Relaxed point defects in Te5Mg9As4Zn2 (R-3m)

Each is one defect in a periodic cell, named by the atoms that it adds and removes. Nearby atoms may have rearranged, and its site needn't be the most stable one. Unless it was free, the lattice is the bulk crystal's, which may come from another functional.

One Te vacancy (As28Mg63Te34Zn14), relaxed in r2SCAN+rVV10:
139
Lattice="-2.0803 10.8097 0 12.482 -14.413 0 -4.1607 2.4022 -30.4923" pbc="T T T"
Te 4.185 -4.777 -30.484
Te 2.132 -1.223 -30.465
Te -4.142 9.64 -30.486
Mg 4.859 -2.006 -29.322
Mg 6.244 -6.008 -28.766
Mg -2.079 1.209 -28.785
Mg 2.072 1.192 -28.76
Mg -4.166 4.799 -28.779
Mg 0.017 4.867 -28.739
Mg -2.032 8.393 -28.725
Te 6.232 -3.574 -27.134
Te 0.003 0.002 -27.065
Te 4.183 -0.024 -27.126
Te -2.107 3.59 -27.115
Te 2.075 3.601 -27.071
Te -4.17 7.209 -27.075
Te 2.065 -3.614 -27.026
Mg 4.144 -2.414 -25.438
Mg -2.109 1.187 -25.356
Mg 8.297 -9.621 -25.35
Mg 6.23 -6.014 -25.336
Mg 2.068 1.198 -25.332
Mg -0.034 4.832 -25.337
Mg -2.075 8.365 -25.335
As 6.223 -8.423 -23.819
As 4.154 -4.811 -23.825
As 2.068 -1.204 -23.823
As 6.224 -1.212 -23.832
As -0.023 2.402 -23.828
As -2.106 5.99 -23.787
As -4.179 9.599 -23.825
Mg 8.297 -7.214 -22.906
Mg 2.073 -3.608 -22.922
Mg 6.224 -3.606 -22.914
Mg -0.017 -0.004 -22.923
Mg 4.15 -0.019 -22.913
Mg -2.104 3.586 -22.905
Mg 2.062 3.597 -22.918
Zn 6.222 -8.42 -21.161
Zn 4.151 -4.812 -21.169
Zn 2.065 -1.204 -21.17
Zn 6.226 -1.21 -21.165
Zn -0.017 2.397 -21.167
Zn -2.101 5.993 -21.156
Zn -4.178 9.605 -21.165
As 8.3 -7.21 -20.265
As 2.069 -3.61 -20.276
As 6.227 -3.609 -20.269
As -0.015 -0.006 -20.276
As 4.149 -0.01 -20.269
As -2.096 3.589 -20.261
As 2.064 3.594 -20.273
Mg 8.309 -9.617 -18.696
Mg 6.233 -6.013 -18.697
Mg 4.147 -2.41 -18.699
Mg -2.09 1.197 -18.696
Mg 2.068 1.196 -18.699
Mg -0.009 4.8 -18.699
Mg -2.089 8.402 -18.701
Te 6.232 -8.413 -16.965
Te 4.154 -4.81 -16.967
Te 8.315 -4.808 -16.965
Te 2.072 -1.205 -16.968
Te 6.232 -1.207 -16.963
Te -0.006 2.398 -16.965
Te -2.087 6.001 -16.968
Mg 8.317 -9.612 -15.255
Mg 6.237 -6.008 -15.255
Mg 4.156 -2.404 -15.255
Mg 8.317 -2.404 -15.254
Mg 2.075 1.199 -15.254
Mg -0.005 4.802 -15.255
Mg -2.085 8.405 -15.256
Te 8.32 -7.207 -13.529
Te 6.239 -3.603 -13.528
Te -0.001 0 -13.531
Te 4.16 0 -13.529
Te -2.082 3.604 -13.529
Te 2.08 3.605 -13.529
Te -0.001 7.207 -13.531
Mg 8.323 -9.607 -11.81
Mg 6.243 -6.005 -11.811
Mg 4.163 -2.401 -11.812
Mg 8.323 -2.401 -11.813
Mg 2.084 1.204 -11.813
Mg 0.002 4.808 -11.812
Mg -2.078 8.409 -11.813
As 4.17 -4.799 -10.222
As 8.332 -4.8 -10.228
As 2.09 -1.196 -10.229
As 6.25 -1.195 -10.221
As 0.008 2.407 -10.229
As 4.169 2.407 -10.219
As -2.069 6.012 -10.221
Zn 10.414 -10.804 -9.339
Zn 8.332 -7.202 -9.334
Zn 6.254 -3.6 -9.339
Zn 0.011 0.004 -9.343
Zn 4.17 0.004 -9.337
Zn 2.087 3.607 -9.337
Zn 0.013 7.215 -9.336
Mg 4.173 -4.795 -7.582
Mg 8.338 -4.797 -7.589
Mg 2.094 -1.193 -7.59
Mg 6.256 -1.195 -7.581
Mg 0.011 2.407 -7.591
Mg 4.172 2.409 -7.578
Mg -2.063 6.017 -7.579
As 10.42 -10.804 -6.671
As 8.336 -7.196 -6.672
As 6.26 -3.598 -6.672
As 0.015 0.007 -6.674
As 4.173 0.004 -6.668
As 2.085 3.609 -6.67
As 0.018 7.222 -6.666
Mg 8.351 -9.605 -5.153
Mg 6.25 -5.991 -5.161
Mg 2.088 1.202 -5.157
Mg 4.19 -2.39 -5.142
Mg 8.34 -2.397 -5.141
Mg 0.011 4.82 -5.15
Mg -2.059 8.427 -5.142
Te 10.426 -8.383 -3.421
Te 4.179 -4.799 -3.415
Te 8.354 -4.791 -3.388
Te 2.078 -1.177 -3.363
Te 6.269 -1.189 -3.412
Te 0.014 2.377 -3.366
Te 4.187 2.421 -3.44
Mg 8.345 -9.569 -1.715
Mg 6.252 -6.008 -1.701
Mg 4.227 -2.4 -1.689
Mg 8.377 -2.441 -1.661
Mg 2.138 1.235 -1.741
Mg -0.006 4.831 -1.71
Mg 10.418 -5.929 -1.647
Te 10.406 -10.843 -0.004
Te 4.116 0.028 0.002
Te 2.043 3.568 -0.003
